Relaxed crystal structures

BaCrO3 (P63/mmc), relaxed in r2SCAN:
{"group": "P6_3/mmc", "cell": {"a": 5.716, "c": 4.836}, "sites": [["Ba", "2d", "1/3", "2/3", 0.75], ["Cr", "2a", 0, 0, 0], ["O", "6h", 0.1494, 0.2988, 0.25]]}

CrAsO4 (Cmcm), relaxed in r2SCAN:
{"group": "Cmcm", "cell": {"a": 5.387, "b": 8.081, "c": 6.109}, "sites": [["Cr", "4a", 0, 0, 0], ["As", "4c", 0, 0.3478, 0.25], ["O", "8f", 0, 0.2393, 0.0197], ["O", "8g", 0.2546, 0.4795, 0.25]]}

Cs2CrO3 (Cmcm), relaxed in r2SCAN:
{"group": "Cmcm", "cell": {"a": 10.968, "b": 7.681, "c": 5.474}, "sites": [["Cs", "8g", 0.3377, 0.1574, 0.25], ["Cr", "4c", 0, 0.07, 0.25], ["O", "4c", 0, 0.2964, 0.25], ["O", "8e", 0.112, 0, 0]]}

Cs2CrO2 (Cmcm), relaxed in r2SCAN:
{"group": "Cmcm", "cell": {"a": 10.873, "b": 7.533, "c": 5.932}, "sites": [["Cs", "8g", 0.3229, 0.1528, 0.25], ["Cr", "4c", 0, 0.0315, 0.25], ["O", "8e", 0.1218, 0, 0]]}

Cs2CrO3 (Cmcm), relaxed in r2SCAN:
{"group": "Cmcm", "cell": {"a": 12.908, "b": 6.938, "c": 5.99}, "sites": [["Cs", "8g", 0.1532, 0.2913, 0.25], ["Cr", "4c", 0, 0.847, 0.25], ["O", "4a", 0, 0, 0], ["O", "8g", 0.1114, 0.7116, 0.25]]}

Cs5BiCrO3 (Cmcm), relaxed in r2SCAN:
{"group": "Cmcm", "cell": {"a": 9.841, "b": 25.804, "c": 5.984}, "sites": [["Cr", "4c", 0, 0.042, 0.25], ["O", "8g", 0.1466, 0.0781, 0.25], ["O", "4a", 0, 0, 0], ["Cs", "8g", 0.2079, 0.9293, 0.25], ["Cs", "8g", 0.2227, 0.1932, 0.25], ["Cs", "4c", 0, 0.5817, 0.25], ["Bi", "4c", 0, 0.3252, 0.25]]}

Cs5BiCrO3 (P21/m), relaxed in r2SCAN:
{"group": "P2_1/m", "cell": {"a": 10.219, "b": 6.026, "c": 13.12, "beta": 111.53}, "sites": [["Cs", "2e", 0.0126, 0.25, 0.6263], ["Cs", "2e", 0.2413, 0.25, 0.1889], ["Cs", "2e", 0.4044, 0.25, 0.8479], ["Cs", "2e", 0.5629, 0.25, 0.6085], ["Cs", "2e", 0.8054, 0.25, 0.0964], ["Bi", "2e", 0.6666, 0.25, 0.3409], ["Cr", "2e", 0.9918, 0.25, 0.9161], ["O", "2a", 0, 0, 0], ["O", "2e", 0.1386, 0.25, 0.8815], ["O", "2e", 0.8401, 0.25, 0.8031]]}

Rb5BiCrO3 (P21/m), relaxed in r2SCAN:
{"group": "P2_1/m", "cell": {"a": 9.772, "b": 5.883, "c": 12.677, "beta": 112.1}, "sites": [["Rb", "2e", 0.0103, 0.25, 0.6229], ["Rb", "2e", 0.2522, 0.25, 0.1774], ["Rb", "2e", 0.4006, 0.25, 0.8452], ["Rb", "2e", 0.5551, 0.25, 0.605], ["Rb", "2e", 0.8322, 0.25, 0.117], ["Bi", "2e", 0.6675, 0.25, 0.341], ["Cr", "2e", 0.9849, 0.25, 0.9094], ["O", "2a", 0, 0, 0], ["O", "2e", 0.135, 0.25, 0.8698], ["O", "2e", 0.8217, 0.25, 0.7951]]}

Ba3BiCrO3 (P63/m), relaxed in r2SCAN:
{"group": "P6_3/m", "cell": {"a": 9.61, "c": 4.951}, "sites": [["Ba", "6h", 0.2805, 0.3526, 0.25], ["Bi", "2d", "2/3", "1/3", 0.25], ["Cr", "2b", 0, 0, 0], ["O", "6h", 0.1772, 0.031, 0.25]]}

Ba3BiGaO3 (P63/m), relaxed in r2SCAN:
{"group": "P6_3/m", "cell": {"a": 9.597, "c": 5.034}, "sites": [["Ba", "6h", 0.281, 0.3538, 0.25], ["Bi", "2d", "2/3", "1/3", 0.25], ["Ga", "2b", 0, 0, 0], ["O", "6h", 0.1771, 0.0306, 0.25]]}

Ba3Bi3CrO3 (P63/mmc), relaxed in r2SCAN:
{"group": "P6_3/mmc", "cell": {"a": 11.334, "c": 4.775}, "sites": [["Ba", "6h", 0.1595, 0.319, 0.75], ["Bi", "6h", 0.4478, 0.8956, 0.25], ["Cr", "2a", 0, 0, 0], ["O", "6h", 0.0813, 0.1626, 0.25]]}

Ba3Bi2CrO3 (P-6m2), relaxed in r2SCAN:
{"group": "P-6m2", "cell": {"a": 10.423, "c": 5.038}, "sites": [["Ba", "3j", 0.1727, 0.8273, 0], ["Ba", "3k", 0.8296, 0.1704, 0.5], ["Bi", "3j", 0.5672, 0.4328, 0], ["Bi", "1d", "1/3", "2/3", 0.5], ["Cr", "2g", 0, 0, 0.2496], ["O", "3j", 0.9138, 0.0862, 0], ["O", "3k", 0.0873, 0.9127, 0.5]]}

Sr3BiCrO3 (P63/m), relaxed in r2SCAN:
{"group": "P6_3/m", "cell": {"a": 9.101, "c": 4.794}, "sites": [["Sr", "6h", 0.2807, 0.3532, 0.25], ["Bi", "2d", "2/3", "1/3", 0.25], ["Cr", "2b", 0, 0, 0], ["O", "6h", 0.1887, 0.0328, 0.25]]}
